Relaxed crystal structures

BaPO3 (P321), relaxed in r2SCAN:
{"group": "P321", "cell": {"a": 9.667, "c": 6.458}, "sites": [["Ba", "3e", 0.6088, 0, 0], ["Ba", "3f", 0.2793, 0, 0.5], ["P", "2c", 0, 0, 0.1699], ["P", "2d", "1/3", "2/3", 0.6271], ["P", "2d", "1/3", "2/3", 0.2853], ["O", "6g", 0.157, 0.1449, 0.2425], ["O", "6g", 0.5622, 0.1593, 0.3055], ["O", "6g", 0.4996, 0.2046, 0.7864]]}

Ba7Ga2(PO4)6 (R3), relaxed in r2SCAN:
{"group": "R3", "cell": {"a": 15.146, "c": 9.444}, "sites": [["Ba", "3a", 0, 0, 0.605], ["Ba", "9b", 0.8769, 0.2493, 0.6172], ["Ba", "9b", 0.3696, 0.2444, 0.1159], ["Ga", "3a", 0, 0, 0.2211], ["Ga", "3a", 0, 0, 0.9688], ["P", "9b", 0.201, 0.1643, 0.4057], ["P", "9b", 0.8351, 0.7908, 0.9151], ["O", "9b", 0.0944, 0.1152, 0.3264], ["O", "9b", 0.2498, 0.0974, 0.3916], ["O", "9b", 0.1754, 0.1702, 0.5615], ["O", "9b", 0.2672, 0.2688, 0.337], ["O", "9b", 0.8871, 0.9052, 0.8573], ["O", "9b", 0.9007, 0.7437, 0.8754], ["O", "9b", 0.8286, 0.7965, 0.0753], ["O", "9b", 0.7321, 0.7348, 0.8388]]}

Ba9V2O8(PO4)4 (P-3m1), relaxed in r2SCAN:
{"group": "P-3m1", "cell": {"a": 5.671, "c": 21.154}, "sites": [["Ba", "1a", 0, 0, 0], ["Ba", "2d", "1/3", "2/3", 0.666], ["Ba", "2c", 0, 0, 0.2067], ["Ba", "2d", "1/3", "2/3", 0.8769], ["Ba", "2d", "1/3", "2/3", 0.461], ["V", "2d", "1/3", "2/3", 0.2591], ["P", "2d", "1/3", "2/3", 0.0741], ["P", "2c", 0, 0, 0.4069], ["O", "2d", "1/3", "2/3", 0.3392], ["O", "2d", "1/3", "2/3", 0.0016], ["O", "2c", 0, 0, 0.334], ["O", "6i", 0.4968, 0.5032, 0.2315], ["O", "6i", 0.1844, 0.8156, 0.099], ["O", "6i", 0.8513, 0.1487, 0.4321]]}

Ba9Nb2O8(PO4)4 (P-3m1), relaxed in r2SCAN:
{"group": "P-3m1", "cell": {"a": 5.764, "c": 21.142}, "sites": [["Ba", "1a", 0, 0, 0], ["Ba", "2d", "1/3", "2/3", 0.6645], ["Ba", "2c", 0, 0, 0.2032], ["Ba", "2d", "1/3", "2/3", 0.877], ["Ba", "2d", "1/3", "2/3", 0.4639], ["Nb", "2d", "1/3", "2/3", 0.2596], ["P", "2d", "1/3", "2/3", 0.0738], ["P", "2c", 0, 0, 0.4061], ["O", "2d", "1/3", "2/3", 0.3462], ["O", "2d", "1/3", "2/3", 1.0013], ["O", "2c", 0, 0, 0.3327], ["O", "6i", 0.5058, 0.4942, 0.2294], ["O", "6i", 0.1864, 0.8136, 0.0987], ["O", "6i", 0.8535, 0.1465, 0.4312]]}

Ba4MoO4(PO4)2 (P-3m1), relaxed in r2SCAN:
{"group": "P-3m1", "cell": {"a": 5.695, "c": 21.154}, "sites": [["Ba", "2c", 0, 0, 0.2119], ["Ba", "2d", "1/3", "2/3", 0.1314], ["Ba", "2d", "1/3", "2/3", 0.3355], ["Ba", "2d", "1/3", "2/3", 0.5415], ["Mo", "2d", "1/3", "2/3", 0.9285], ["P", "2c", 0, 0, 0.4088], ["P", "2d", "1/3", "2/3", 0.7379], ["O", "2c", 0, 0, 0.3362], ["O", "2d", "1/3", "2/3", 0.0119], ["O", "2d", "1/3", "2/3", 0.6652], ["O", "6i", 0.1485, 0.8515, 0.4335], ["O", "6i", 0.1689, 0.8311, 0.8954], ["O", "6i", 0.4815, 0.5185, 0.7628]]}

Ba4Zn(PO4)3 (P-3m1), relaxed in r2SCAN:
{"group": "P-3m1", "cell": {"a": 5.607, "c": 21.369}, "sites": [["Zn", "2c", 0, 0, 0.0513], ["Ba", "2d", "1/3", "2/3", 0.665], ["Ba", "2c", 0, 0, 0.2158], ["Ba", "2d", "1/3", "2/3", 0.8801], ["Ba", "2d", "1/3", "2/3", 0.4581], ["P", "2d", "1/3", "2/3", 0.2618], ["P", "2d", "1/3", "2/3", 0.0752], ["P", "2c", 0, 0, 0.4092], ["O", "2d", "1/3", "2/3", 0.3338], ["O", "2d", "1/3", "2/3", 0.0052], ["O", "2c", 0, 0, 0.3372], ["O", "6i", 0.4837, 0.5163, 0.2372], ["O", "6i", 0.1837, 0.8163, 0.1039], ["O", "6i", 0.8497, 0.1503, 0.4337]]}

Ba2Pb(PO4)2 (R-3m), relaxed in r2SCAN:
{"group": "R-3m", "cell": {"a": 5.577, "c": 20.763}, "sites": [["Pb", "3a", 0, 0, 0], ["Ba", "6c", 0, 0, 0.2079], ["P", "6c", 0, 0, 0.404], ["O", "6c", 0, 0, 0.3306], ["O", "18h", 0.8488, 0.1512, 0.4298]]}

BaGe(PO4)2 (C2/m), relaxed in LDA:
{"group": "C2/m", "cell": {"a": 7.845, "b": 5.058, "c": 7.588, "beta": 95.34}, "sites": [["Ba", "2a", 0, 0, 0], ["Ge", "2c", 0, 0, 0.5], ["P", "4i", 0.3718, 0, 0.6987], ["O", "4i", 0.2324, 0, 0.5455], ["O", "4i", 0.3175, 0, 0.8844], ["O", "8j", 0.0145, 0.2518, 0.3204]]}
